Relaxed structures from a DFT study of interstitial H in amorphous In-Zn oxide (In:Zn = 1:5)

They can include metastable forms and reference structures, such as a clean host or a free molecule. Learned potentials proposed many of the starting structures, and made any amorphous part.

A periodic cell (HIn12O78Zn60, charge +1), relaxed in r2SCAN:
151
Lattice="12.2896 0 0 0 12.2896 0 0 0 12.2896" pbc="T T T"
Zn 9.527 4.747 0.017
Zn 5.756 0.107 0.113
O 3.867 0.506 0.175
Zn 6.798 3.248 0.273
O 0.859 8.023 0.323
O 0.411 1.543 0.581
O 10.562 7.113 0.622
Zn 11.424 8.945 0.564
O 7.123 1.322 0.683
O 9.231 9.573 0.679
O 10.008 0.545 0.877
Zn 2.41 5.015 0.967
O 6.579 7.29 0.998
O 6.524 10.764 0.979
Zn 4.637 7.714 1.248
O 3.022 3.197 1.331
Zn 2.814 11.644 1.295
Zn 7.604 8.907 1.389
O 0.635 5.552 1.62
O 6.107 4.325 1.655
O 11.738 10.559 1.693
Zn 9.838 11.043 1.758
O 8.895 5.237 1.913
Zn 11.2 1.586 1.963
O 3.319 6.499 1.992
Zn 1.454 7.322 2.017
Zn 1.543 2.165 2.119
Zn 8.135 0.787 2.212
Zn 7.036 5.868 2.286
Zn 4.678 3.419 2.451
Zn 10.119 6.803 2.511
O 4.793 9.064 2.685
Zn 6.142 10.539 2.843
O 11.016 3.151 3.028
O 0.358 0.834 3.146
O 2.85 11.241 3.107
O 7.452 9.057 3.317
Zn 0.154 4.826 3.38
O 1.318 8.656 3.397
O 9.066 11.724 3.396
Zn 3.122 9.327 3.504
Zn 12.021 9.792 3.466
O 4.642 1.824 3.57
O 8.188 2.134 3.603
O 10.493 8.516 3.628
In 9.261 4.022 3.668
O 1.415 3.207 3.785
Zn 3.403 6.028 3.917
O 10.698 5.713 4.009
Zn 5.723 8.092 4.085
Zn 9.06 9.817 4.065
Zn 4.174 12.288 4.121
O 4.383 4.432 4.236
O 6.013 11.77 4.291
Zn 1.361 11.979 4.258
O 6.836 6.432 4.366
Zn 6.477 1.528 4.488
Zn 12.124 2.313 4.499
O 1.532 5.786 4.582
Zn 9.315 0.818 4.807
In 3.145 2.751 4.877
O 3.651 7.79 4.911
Zn 1.674 7.691 5.076
Zn 10.921 7.331 5.182
O 0.079 10.773 5.203
O 2.766 0.634 5.344
In 6.123 4.713 5.44
O 10.896 1.516 5.737
O 8.312 4.105 5.682
O 6.007 9.012 5.88
O 7.841 0.652 6.042
O 5.884 2.659 6.04
In 7.743 7.8 6.023
O 8.661 9.771 5.952
In 6.777 11.061 6.201
O 11.52 4.203 6.28
O 0.201 7.571 6.303
Zn 11.725 12.198 6.396
In 0.952 5.285 6.542
O 9.563 6.981 6.55
O 2.244 3.478 6.611
Zn 9.802 5.064 6.557
Zn 4.226 8.688 6.628
Zn 0.542 9.479 6.634
O 2.568 9.8 6.713
O 5.11 5.637 6.994
Zn 2.744 11.789 6.975
O 4.881 11.834 7.098
In 7.776 2.453 7.183
Zn 5.023 1.434 7.366
Zn 11.144 2.706 7.443
O 1.014 0.556 7.581
Zn 3.658 4.584 7.601
Zn 9.414 10.199 7.688
O 10.632 11.649 7.908
O 7.374 7.317 8.118
O 2.162 5.712 8.154
O 7.482 10.639 8.216
In 1.97 2.274 8.396
O 4.054 2.781 8.449
O 9.509 2.297 8.451
Zn 6.222 5.794 8.546
O 0.393 9.819 8.541
O 9.913 5.034 8.603
O 4.76 9.018 8.59
O 6.585 1.418 8.665
O 7.106 4.066 8.668
Zn 2.352 9.55 8.696
Zn 6.708 8.981 8.87
Zn 4.736 11.02 8.89
O 0.122 3.225 8.972
In 9.245 6.929 9.014
Zn 0.175 11.681 8.975
O 2.84 11.446 9.115
Zn 10.018 0.611 9.246
O 9.827 8.895 9.178
Zn 7.132 12.097 9.475
Zn 5.749 2.914 9.552
Zn 11.585 4.929 9.578
Zn 8.766 3.806 9.671
Zn 11.798 8.666 9.784
Zn 1.743 6.382 9.887
O 2.379 8.209 10.026
O 12.061 6.743 10.145
Zn 4.295 7.899 10.16
O 5.498 6.365 10.329
O 11.718 0.58 10.384
O 2.176 1.895 10.529
O 8.778 12.071 10.536
O 5.612 11.494 10.569
O 7.263 8.918 10.781
Zn 2.806 12.265 10.819
In 9.137 9.995 10.924
In 0.171 2.513 11.038
O 8.801 6.217 11.025
Zn 4.377 5.028 11.106
O 11.292 10.049 11.183
O 5.183 3.292 11.331
O 2.536 5.263 11.314
Zn 7.087 6.978 11.423
O 8.528 3.199 11.508
O 11.37 4.308 11.504
Zn 5.765 9.869 11.694
Zn 8.781 1.267 11.821
Zn 2.199 9.103 11.781
Zn 3.513 2.396 11.918
O 4.194 8.785 11.963
Zn 12.209 6.153 12.141
O 1.789 11.036 12.058
In 12.075 11.798 12.229
H 9.804 7.06 12.281

A periodic cell (HIn12O78Zn60, charge +1), relaxed in HSE06:
151
Lattice="12.2896 0 0 0 12.2896 0 0 0 12.2896" pbc="T T T"
Zn 9.52 4.738 0.017
Zn 5.757 0.103 0.121
O 3.868 0.512 0.177
Zn 6.773 3.239 0.261
O 0.846 8.033 0.325
O 0.4 1.516 0.563
O 10.549 7.112 0.628
Zn 11.407 8.947 0.563
O 7.109 1.328 0.683
O 9.227 9.593 0.671
O 9.936 0.594 0.926
Zn 2.414 5.026 0.961
O 6.588 7.297 1.005
O 6.494 10.753 0.984
O 3.017 3.204 1.323
Zn 4.646 7.726 1.256
Zn 2.838 11.626 1.289
Zn 7.599 8.93 1.389
O 6.082 4.332 1.631
O 0.639 5.554 1.615
O 11.738 10.577 1.678
Zn 9.844 11.063 1.747
O 8.892 5.217 1.935
Zn 11.218 1.582 1.952
O 3.325 6.504 1.997
Zn 1.464 7.324 2.002
Zn 1.544 2.175 2.107
Zn 8.197 0.845 2.198
Zn 7.036 5.853 2.27
Zn 4.67 3.428 2.46
Zn 10.115 6.795 2.517
O 4.8 9.057 2.703
Zn 6.146 10.535 2.858
O 11.012 3.142 3.03
O 0.384 0.835 3.127
O 2.876 11.239 3.105
O 7.458 9.06 3.318
Zn 0.158 4.825 3.372
O 1.328 8.658 3.384
O 9.089 11.717 3.403
Zn 3.133 9.325 3.526
Zn 12.026 9.784 3.457
O 4.634 1.84 3.587
O 8.192 2.147 3.617
O 10.495 8.521 3.623
In 9.277 4.021 3.685
O 1.415 3.206 3.781
Zn 3.409 6.029 3.921
O 10.703 5.706 4.007
Zn 4.175 0.016 4.132
Zn 5.744 8.096 4.095
Zn 9.059 9.822 4.075
Zn 1.382 11.977 4.245
O 4.385 4.431 4.254
O 6.011 11.774 4.302
O 6.836 6.429 4.391
Zn 6.482 1.527 4.491
Zn 12.126 2.29 4.474
O 1.537 5.774 4.59
Zn 9.309 0.812 4.812
In 3.13 2.756 4.872
O 3.645 7.791 4.919
Zn 1.667 7.677 5.051
Zn 10.913 7.327 5.179
O 0.098 10.78 5.194
O 2.764 0.645 5.349
In 6.123 4.713 5.449
O 10.909 1.509 5.731
O 8.315 4.105 5.683
O 6.015 9.014 5.889
O 5.905 2.666 6.04
In 7.741 7.805 6.037
O 8.651 9.766 5.96
O 7.841 0.649 6.052
In 6.776 11.065 6.202
O 11.507 4.232 6.314
O 0.204 7.579 6.283
Zn 11.736 12.196 6.394
In 0.95 5.277 6.532
O 9.55 6.991 6.539
O 2.232 3.465 6.604
Zn 9.784 5.079 6.582
Zn 4.229 8.698 6.628
Zn 0.552 9.476 6.63
O 2.571 9.802 6.721
O 5.113 5.611 7.004
Zn 2.746 11.787 6.977
O 4.886 11.834 7.094
In 7.774 2.45 7.179
Zn 5.038 1.434 7.354
Zn 11.145 2.706 7.432
O 1.02 0.56 7.589
Zn 3.645 4.572 7.589
Zn 9.408 10.198 7.693
O 10.637 11.644 7.9
O 2.138 5.681 8.148
O 7.387 7.316 8.125
O 7.476 10.644 8.21
In 1.959 2.277 8.396
O 9.506 2.293 8.436
O 4.034 2.761 8.433
Zn 6.231 5.793 8.545
O 0.388 9.813 8.539
O 9.895 5.053 8.628
O 4.769 9.019 8.595
O 6.591 1.418 8.658
O 7.099 4.058 8.66
Zn 2.345 9.559 8.701
Zn 6.715 8.983 8.87
Zn 4.731 11.016 8.883
O 0.115 3.207 8.98
In 9.233 6.934 9.048
Zn 0.172 11.677 8.965
O 2.842 11.447 9.12
Zn 10.02 0.604 9.234
O 9.819 8.89 9.194
Zn 5.731 2.907 9.528
Zn 7.127 12.095 9.474
Zn 11.569 4.916 9.592
Zn 8.753 3.79 9.658
Zn 11.795 8.659 9.782
Zn 1.747 6.378 9.878
O 2.385 8.203 10.014
O 12.067 6.73 10.15
Zn 4.298 7.901 10.159
O 5.508 6.37 10.327
O 11.714 0.563 10.395
O 2.163 1.898 10.525
O 8.779 12.071 10.529
O 5.607 11.499 10.563
O 7.271 8.934 10.781
Zn 2.817 12.272 10.82
In 9.14 10.004 10.927
In 0.162 2.492 11.03
Zn 4.397 5.035 11.115
O 8.808 6.243 11.052
O 11.287 10.05 11.182
O 5.17 3.287 11.309
O 2.561 5.287 11.317
Zn 7.084 6.998 11.429
O 8.516 3.207 11.499
O 11.372 4.28 11.508
Zn 5.761 9.876 11.684
Zn 8.753 1.27 11.813
Zn 2.202 9.08 11.773
Zn 3.506 2.399 11.914
O 4.197 8.778 11.962
Zn 12.198 6.157 12.145
O 1.809 11.023 12.053
In 12.115 11.77 12.214
H 9.798 7.046 12.282

A periodic cell (HIn12O78Zn60, charge +1), relaxed in r2SCAN:
151
Lattice="12.2896 0 0 0 12.2896 0 0 0 12.2896" pbc="T T T"
Zn 9.56 5.102 0.008
Zn 5.789 0.165 0.112
O 3.887 0.553 0.162
Zn 6.884 3.297 0.237
O 0.809 8.04 0.351
O 10.485 6.901 0.639
Zn 11.248 8.78 0.563
O 7.147 1.381 0.711
O 0.452 1.506 0.698
O 9.251 9.585 0.672
O 9.997 0.615 0.927
Zn 2.496 5.144 0.89
O 6.585 7.364 0.951
O 6.552 10.807 0.983
O 3.108 3.307 1.226
O 5.836 4.575 1.271
Zn 4.647 7.816 1.25
Zn 2.86 11.684 1.27
Zn 7.641 8.924 1.403
O 0.723 5.501 1.621
O 11.715 10.499 1.692
Zn 9.839 11.068 1.727
Zn 11.188 1.735 1.937
Zn 1.592 2.426 1.939
O 8.726 5.211 1.989
O 3.342 6.596 2.009
Zn 1.445 7.334 2.008
Zn 8.207 0.819 2.202
Zn 6.929 5.911 2.236
Zn 4.738 3.442 2.377
Zn 10.1 6.796 2.484
O 4.759 9.154 2.717
Zn 6.169 10.573 2.84
O 11.047 3.243 3.071
O 2.753 11.308 3.088
Zn 0.081 4.879 3.341
O 7.445 9.073 3.33
O 12.081 0.587 3.419
O 1.318 8.624 3.434
O 9.162 11.742 3.426
O 4.684 1.838 3.488
Zn 3.076 9.373 3.509
Zn 12.029 9.749 3.467
O 8.196 2.139 3.616
O 10.477 8.532 3.647
H 11.375 12.238 3.594
In 9.208 4.045 3.672
O 1.412 2.833 3.758
Zn 3.423 6.015 3.885
O 10.649 5.739 4.026
Zn 4.178 0.002 4.053
Zn 5.667 8.12 4.091
Zn 9.061 9.842 4.077
O 4.419 4.421 4.17
O 6.008 11.788 4.3
Zn 1.347 12.069 4.31
O 6.764 6.441 4.357
Zn 6.479 1.529 4.502
O 1.53 5.656 4.542
Zn 12.012 2.518 4.689
Zn 9.282 0.834 4.866
In 3.204 2.727 4.851
O 3.648 7.747 4.923
Zn 1.694 7.596 5.064
Zn 10.92 7.364 5.176
O 0.087 10.762 5.222
O 2.806 0.609 5.334
In 6.1 4.73 5.483
O 8.295 4.111 5.686
O 10.834 1.503 5.843
O 5.982 9.031 5.874
O 5.844 2.665 6.03
In 7.72 7.811 5.973
O 8.647 9.78 5.964
O 7.796 0.671 6.065
O 11.561 4.088 6.165
In 6.758 11.063 6.225
O 0.222 7.511 6.285
Zn 11.716 12.184 6.437
Zn 9.851 5.044 6.473
In 0.958 5.234 6.541
O 9.544 6.968 6.511
O 2.253 3.441 6.563
Zn 0.57 9.439 6.63
Zn 4.23 8.654 6.659
O 2.578 9.765 6.723
O 5.068 5.629 7.035
Zn 2.766 11.749 6.98
O 4.874 11.806 7.118
In 7.775 2.476 7.226
Zn 5.024 1.407 7.362
Zn 11.075 2.728 7.521
O 1.035 0.493 7.58
Zn 3.642 4.543 7.648
Zn 9.411 10.199 7.702
O 10.633 11.646 7.967
O 7.349 7.325 8.05
O 2.105 5.609 8.198
O 7.486 10.647 8.238
In 1.953 2.239 8.374
O 4.027 2.73 8.439
O 9.468 2.322 8.543
O 10.037 5.02 8.493
O 0.397 9.776 8.539
O 7.112 4.089 8.627
Zn 6.194 5.819 8.595
O 4.762 8.99 8.622
O 6.572 1.414 8.653
Zn 2.363 9.525 8.718
In 9.265 6.91 8.843
Zn 6.714 8.969 8.869
Zn 4.747 10.992 8.92
O 0.117 3.167 8.954
Zn 0.179 11.636 8.997
O 2.848 11.423 9.131
O 9.85 8.862 9.151
Zn 10.019 0.631 9.283
Zn 5.742 2.944 9.501
Zn 7.15 12.119 9.496
Zn 11.636 4.917 9.592
Zn 8.735 3.999 9.747
Zn 11.828 8.598 9.794
Zn 1.851 6.316 9.963
O 2.392 8.189 10.046
O 12.158 6.703 10.172
Zn 4.299 7.845 10.219
O 5.569 6.392 10.384
O 11.742 0.532 10.452
O 2.158 1.891 10.535
O 5.624 11.522 10.581
O 8.788 12.094 10.582
O 8.649 5.994 10.702
O 7.295 8.954 10.776
Zn 2.839 12.269 10.819
In 9.166 9.993 10.893
In 0.167 2.468 11.062
O 11.299 9.979 11.188
O 5.278 3.208 11.295
O 2.879 5.364 11.324
Zn 7.191 7.029 11.389
O 11.466 4.277 11.496
O 8.632 3.297 11.592
Zn 4.774 5.082 11.595
Zn 5.791 9.9 11.699
Zn 8.818 1.356 11.817
Zn 3.562 2.454 11.809
Zn 2.172 9.086 11.79
O 4.19 8.855 11.969
O 1.819 11.033 12.057
Zn 12.17 6.16 12.184
In 12.104 11.694 12.252

A periodic cell (HIn12O78Zn60, charge +1), relaxed in HSE06:
151
Lattice="12.2896 0 0 0 12.2896 0 0 0 12.2896" pbc="T T T"
Zn 9.56 5.135 0.02
Zn 5.809 0.128 0.122
O 3.908 0.533 0.179
Zn 6.885 3.317 0.282
O 0.827 8.03 0.34
Zn 11.262 8.783 0.545
O 10.527 6.913 0.641
O 7.147 1.363 0.686
O 0.46 1.526 0.7
O 9.24 9.585 0.667
O 9.981 0.627 0.933
Zn 2.548 5.141 0.879
O 6.595 7.313 0.954
O 6.533 10.768 0.989
Zn 4.673 7.798 1.245
O 3.144 3.315 1.255
Zn 2.867 11.664 1.279
Zn 7.633 8.902 1.394
O 6.093 4.361 1.638
O 0.756 5.472 1.612
O 11.718 10.51 1.675
Zn 9.841 11.07 1.714
Zn 11.197 1.722 1.938
Zn 1.581 2.487 1.935
O 8.815 5.264 2.011
O 3.365 6.573 2
Zn 1.461 7.309 1.989
Zn 8.227 0.856 2.192
Zn 6.992 5.909 2.291
Zn 4.741 3.399 2.473
Zn 10.133 6.803 2.496
O 4.77 9.124 2.716
Zn 6.176 10.544 2.854
O 11.033 3.233 3.069
O 2.774 11.287 3.097
Zn 0.084 4.88 3.33
O 7.457 9.052 3.323
O 12.083 0.58 3.415
O 1.324 8.61 3.406
O 9.172 11.732 3.418
Zn 3.088 9.349 3.512
Zn 12.035 9.733 3.451
O 4.649 1.809 3.585
O 8.205 2.132 3.628
O 10.482 8.535 3.647
H 11.376 12.238 3.592
In 9.21 4.045 3.661
O 1.387 2.85 3.761
Zn 3.426 6.005 3.889
O 10.679 5.729 4.045
Zn 5.678 8.119 4.107
Zn 9.057 9.841 4.079
Zn 4.169 12.269 4.116
O 4.373 4.4 4.253
O 6.009 11.768 4.307
Zn 1.344 12.038 4.29
O 6.78 6.452 4.408
Zn 6.485 1.518 4.524
O 1.533 5.653 4.545
Zn 11.983 2.514 4.683
Zn 9.274 0.826 4.864
In 3.147 2.707 4.865
O 3.642 7.756 4.915
Zn 1.683 7.587 5.038
Zn 10.917 7.364 5.18
O 0.082 10.76 5.217
O 2.76 0.601 5.345
In 6.107 4.716 5.466
O 8.309 4.112 5.667
O 10.834 1.492 5.844
O 5.99 9.039 5.879
In 7.727 7.818 5.979
O 8.64 9.778 5.965
O 7.799 0.664 6.079
O 5.903 2.676 6.058
O 11.562 4.089 6.187
In 6.756 11.067 6.224
O 0.229 7.524 6.271
Zn 11.725 12.186 6.44
Zn 9.849 5.055 6.469
In 0.955 5.222 6.518
O 9.544 6.979 6.517
O 2.244 3.423 6.586
Zn 4.226 8.684 6.641
Zn 0.573 9.44 6.626
O 2.576 9.783 6.725
O 5.086 5.612 7.01
Zn 2.755 11.765 6.993
O 4.874 11.842 7.106
In 7.791 2.474 7.232
Zn 5.049 1.439 7.372
Zn 11.092 2.724 7.529
O 1.033 0.522 7.609
Zn 3.642 4.548 7.601
Zn 9.4 10.214 7.701
O 7.374 7.338 8.046
O 10.633 11.651 7.967
O 2.117 5.648 8.131
O 7.475 10.658 8.226
In 1.963 2.249 8.405
O 9.476 2.321 8.535
O 4.03 2.753 8.459
O 10.015 5.031 8.497
Zn 6.239 5.82 8.529
O 0.386 9.798 8.533
O 7.111 4.078 8.638
O 4.777 9.032 8.599
O 6.588 1.415 8.671
Zn 2.345 9.569 8.713
In 9.273 6.918 8.855
Zn 6.726 8.975 8.862
Zn 4.75 11.022 8.902
O 0.134 3.169 8.975
Zn 0.165 11.656 8.997
O 2.857 11.447 9.139
O 9.818 8.873 9.162
Zn 10.022 0.63 9.286
Zn 5.766 2.92 9.526
Zn 7.158 12.11 9.504
Zn 11.597 4.905 9.609
Zn 8.724 4.014 9.759
Zn 11.792 8.631 9.777
Zn 1.753 6.389 9.856
O 2.384 8.216 10.022
O 12.093 6.725 10.135
Zn 4.294 7.925 10.172
O 5.518 6.419 10.289
O 11.751 0.548 10.474
O 2.179 1.904 10.562
O 5.628 11.515 10.577
O 8.796 12.086 10.581
O 8.63 6.008 10.702
O 7.287 8.938 10.774
Zn 2.831 12.277 10.834
In 9.152 9.989 10.908
In 0.191 2.48 11.072
Zn 4.482 5.042 11.079
O 11.284 9.998 11.188
O 5.254 3.308 11.308
O 2.652 5.333 11.256
Zn 7.134 7 11.373
O 11.473 4.27 11.497
O 8.617 3.309 11.594
Zn 5.789 9.891 11.689
Zn 8.808 1.365 11.817
Zn 2.177 9.08 11.785
Zn 3.596 2.415 11.876
O 4.193 8.833 11.962
O 1.819 11.036 12.065
Zn 12.19 6.15 12.177
In 12.11 11.693 12.246

A periodic cell (HIn12O78Zn60, charge +1), relaxed in r2SCAN:
151
Lattice="12.2896 0 0 0 12.2896 0 0 0 12.2896" pbc="T T T"
Zn 5.702 0.111 0.138
O 3.811 0.517 0.24
Zn 6.912 3.257 0.31
O 0.819 7.996 0.303
O 10.493 6.891 0.613
Zn 11.196 8.723 0.561
O 9.183 9.592 0.648
O 10.364 0.457 0.713
O 7.162 1.271 0.662
O 0.171 2.727 0.862
Zn 2.511 5.068 0.923
O 6.612 7.265 0.948
H 12.271 3.682 0.961
O 6.505 10.78 1.008
Zn 4.668 7.691 1.206
O 3.151 3.28 1.348
Zn 7.624 8.861 1.411
Zn 2.536 11.835 1.402
O 6.1 4.354 1.614
O 0.692 5.45 1.601
O 11.642 10.363 1.683
Zn 9.802 11.08 1.708
Zn 11.383 1.437 2.033
O 8.856 5.187 1.98
O 3.332 6.526 2.017
Zn 1.456 7.309 1.962
Zn 1.72 2.311 2.127
O 0.91 0.548 2.306
Zn 7.815 0.639 2.325
Zn 7.031 5.878 2.296
Zn 4.789 3.39 2.505
Zn 10.211 6.673 2.48
O 4.818 8.987 2.676
Zn 6.098 10.482 2.857
O 2.903 11.138 3.141
O 7.472 9.042 3.336
O 9.048 11.759 3.341
O 10.599 2.399 3.447
Zn 0.367 4.956 3.448
O 1.321 8.555 3.421
Zn 12.012 9.665 3.441
O 7.88 2.157 3.519
Zn 3.129 9.265 3.47
O 4.54 1.814 3.605
In 9.148 3.895 3.587
O 10.47 8.419 3.651
O 1.225 3.11 3.848
Zn 3.511 6.045 3.926
O 10.813 5.516 3.961
Zn 9.095 9.832 4.034
Zn 5.713 8.065 4.107
Zn 1.327 12 4.071
Zn 4.137 12.255 4.136
O 4.391 4.399 4.261
O 6.007 11.78 4.269
O 6.82 6.41 4.373
Zn 6.378 1.533 4.582
Zn 9.362 1.012 4.679
O 1.673 5.727 4.69
Zn 11.94 2.707 4.872
In 3.075 2.752 4.894
O 3.695 7.79 4.934
Zn 10.957 7.238 5.144
Zn 1.743 7.66 5.123
O 0.07 10.842 5.102
O 2.639 0.636 5.264
In 6.139 4.681 5.471
O 8.322 4.029 5.643
In 7.766 7.836 5.935
O 6.026 9.07 5.858
O 8.697 9.8 5.929
O 7.902 0.686 5.988
O 10.881 1.508 5.952
O 5.866 2.654 6.122
In 6.815 11.107 6.185
O 11.587 4.141 6.285
O 0.216 7.56 6.282
Zn 11.743 12.18 6.428
Zn 9.811 4.991 6.463
O 9.552 6.916 6.452
In 0.991 5.283 6.637
Zn 4.256 8.748 6.628
Zn 0.555 9.508 6.555
O 2.255 3.45 6.664
O 2.564 9.818 6.689
Zn 2.725 11.806 6.909
O 5.106 5.608 6.997
O 4.843 11.855 7.067
In 7.812 2.412 7.238
Zn 5.01 1.436 7.428
O 1.054 0.543 7.601
Zn 11.097 2.689 7.59
Zn 3.693 4.541 7.648
Zn 9.42 10.237 7.674
O 7.351 7.334 8.004
O 10.664 11.651 7.983
O 2.221 5.71 8.199
O 7.484 10.673 8.211
In 1.99 2.235 8.467
O 4.048 2.758 8.546
O 9.963 4.995 8.474
Zn 6.247 5.791 8.528
O 0.39 9.83 8.469
O 9.48 2.297 8.605
O 7.119 4.045 8.648
O 4.756 9.06 8.574
O 6.586 1.373 8.684
Zn 2.347 9.583 8.681
In 9.238 6.893 8.832
Zn 6.708 8.983 8.81
Zn 4.726 11.059 8.888
O 0.153 3.229 8.962
Zn 0.225 11.685 8.989
O 9.792 8.857 9.094
O 2.83 11.47 9.158
Zn 10.02 0.591 9.319
Zn 11.596 4.982 9.501
Zn 5.811 2.891 9.585
Zn 7.155 12.085 9.554
Zn 11.78 8.639 9.668
Zn 8.733 3.948 9.783
Zn 1.783 6.411 9.921
O 12.108 6.767 10.043
O 2.38 8.255 10.019
Zn 4.292 7.918 10.138
O 5.484 6.385 10.272
O 11.8 0.565 10.473
O 5.591 11.499 10.589
O 8.803 12.043 10.608
O 2.112 1.904 10.653
O 8.585 5.97 10.68
O 7.225 8.9 10.739
In 9.1 9.925 10.873
Zn 2.814 12.245 10.883
In 0.102 2.562 11.016
Zn 4.465 5.001 11.093
O 11.236 9.871 11.14
O 2.629 5.298 11.299
O 5.248 3.267 11.356
O 11.363 4.416 11.383
Zn 7.101 6.964 11.362
O 8.636 3.225 11.624
Zn 5.765 9.871 11.716
Zn 2.184 9.094 11.798
Zn 8.903 1.282 11.929
Zn 3.565 2.406 11.934
O 4.191 8.776 11.954
Zn 12.174 6.205 12.098
O 1.739 11.025 12.072
Zn 9.555 5.109 12.25
In 11.998 11.527 12.179

A periodic cell (HIn12O78Zn60, charge +1), relaxed in HSE06:
151
Lattice="12.2896 0 0 0 12.2896 0 0 0 12.2896" pbc="T T T"
Zn 5.698 0.1 0.144
O 3.807 0.519 0.239
Zn 6.906 3.238 0.304
O 0.82 8.003 0.304
O 10.498 6.882 0.627
Zn 11.195 8.72 0.558
O 9.177 9.593 0.639
O 10.372 0.451 0.707
O 7.169 1.255 0.665
O 0.176 2.718 0.837
H 12.261 3.667 0.921
Zn 2.513 5.074 0.916
O 6.614 7.262 0.947
O 6.486 10.767 1.015
Zn 4.672 7.708 1.211
O 3.151 3.285 1.346
Zn 7.612 8.874 1.41
Zn 2.518 11.842 1.4
O 6.127 4.32 1.641
O 0.701 5.455 1.598
O 11.647 10.365 1.675
Zn 9.812 11.074 1.701
Zn 11.391 1.436 2.024
O 8.86 5.182 2.006
O 3.343 6.524 2.016
Zn 1.472 7.311 1.95
Zn 1.705 2.338 2.129
O 0.921 0.563 2.315
Zn 7.832 0.654 2.334
Zn 7.035 5.868 2.282
Zn 4.772 3.404 2.517
Zn 10.209 6.668 2.493
O 4.82 8.979 2.691
Zn 6.097 10.473 2.87
O 2.919 11.146 3.137
O 7.472 9.04 3.334
O 9.059 11.752 3.333
O 10.61 2.427 3.422
Zn 0.367 4.964 3.439
O 1.333 8.557 3.41
Zn 12.021 9.659 3.435
O 7.903 2.146 3.545
Zn 3.136 9.274 3.484
O 4.543 1.829 3.631
In 9.152 3.892 3.596
O 10.473 8.427 3.652
O 1.229 3.117 3.855
Zn 3.51 6.046 3.928
O 10.819 5.515 3.972
Zn 9.085 9.827 4.044
Zn 5.719 8.067 4.122
Zn 1.345 12.002 4.071
Zn 4.139 12.27 4.135
O 4.387 4.4 4.281
O 6.008 11.78 4.277
O 6.817 6.412 4.399
Zn 6.386 1.532 4.597
Zn 9.351 1.001 4.691
O 1.671 5.726 4.69
Zn 11.923 2.725 4.863
In 3.066 2.751 4.893
O 3.695 7.79 4.941
Zn 10.95 7.244 5.148
Zn 1.741 7.654 5.106
O 0.083 10.847 5.099
O 2.644 0.644 5.272
In 6.138 4.685 5.476
O 8.326 4.033 5.638
O 10.882 1.503 5.933
In 7.761 7.837 5.949
O 6.032 9.072 5.868
O 8.685 9.791 5.935
O 7.892 0.682 6.007
O 5.889 2.667 6.129
In 6.81 11.106 6.189
O 11.586 4.149 6.291
O 0.221 7.565 6.268
Zn 11.752 12.187 6.423
Zn 9.805 5.002 6.468
O 9.541 6.923 6.451
In 0.994 5.272 6.617
Zn 4.257 8.756 6.63
Zn 0.559 9.506 6.558
O 2.251 3.442 6.656
O 2.564 9.816 6.695
Zn 2.729 11.802 6.911
O 5.114 5.587 7.007
O 4.846 11.859 7.072
In 7.808 2.412 7.245
Zn 5.025 1.44 7.424
O 1.062 0.552 7.606
Zn 11.098 2.689 7.58
Zn 3.682 4.537 7.636
Zn 9.414 10.234 7.678
O 7.358 7.332 8.007
O 10.669 11.645 7.97
O 2.195 5.686 8.187
O 7.479 10.675 8.204
In 1.984 2.242 8.463
O 4.034 2.749 8.533
O 9.96 5.01 8.48
Zn 6.255 5.789 8.53
O 0.384 9.826 8.472
O 9.48 2.292 8.586
O 4.762 9.064 8.58
O 6.591 1.376 8.686
O 7.118 4.039 8.653
Zn 2.339 9.59 8.684
In 9.229 6.892 8.841
Zn 6.712 8.985 8.807
Zn 4.717 11.059 8.89
O 0.152 3.218 8.963
Zn 0.225 11.686 8.978
O 9.78 8.847 9.104
O 2.827 11.47 9.166
Zn 10.023 0.583 9.303
Zn 11.585 4.975 9.514
Zn 5.797 2.887 9.573
Zn 7.154 12.082 9.55
Zn 11.772 8.632 9.667
Zn 8.729 3.948 9.782
Zn 1.783 6.414 9.906
O 12.111 6.758 10.05
O 2.383 8.253 10.012
Zn 4.292 7.925 10.14
O 5.483 6.388 10.267
O 11.801 0.562 10.475
O 2.109 1.913 10.642
O 5.595 11.503 10.586
O 8.809 12.036 10.595
O 8.586 5.978 10.683
O 7.23 8.909 10.738
In 9.097 9.925 10.875
Zn 2.794 12.254 10.887
In 0.105 2.549 11.002
Zn 4.466 5.006 11.082
O 11.221 9.868 11.138
O 5.241 3.272 11.348
O 2.637 5.312 11.296
O 11.369 4.394 11.387
Zn 7.096 6.975 11.355
O 8.634 3.22 11.621
Zn 5.763 9.876 11.707
Zn 2.181 9.095 11.788
Zn 8.901 1.273 11.928
Zn 3.564 2.404 11.937
O 4.19 8.779 11.952
Zn 12.174 6.207 12.103
O 1.72 11.033 12.069
Zn 9.562 5.109 12.249
In 11.984 11.513 12.166
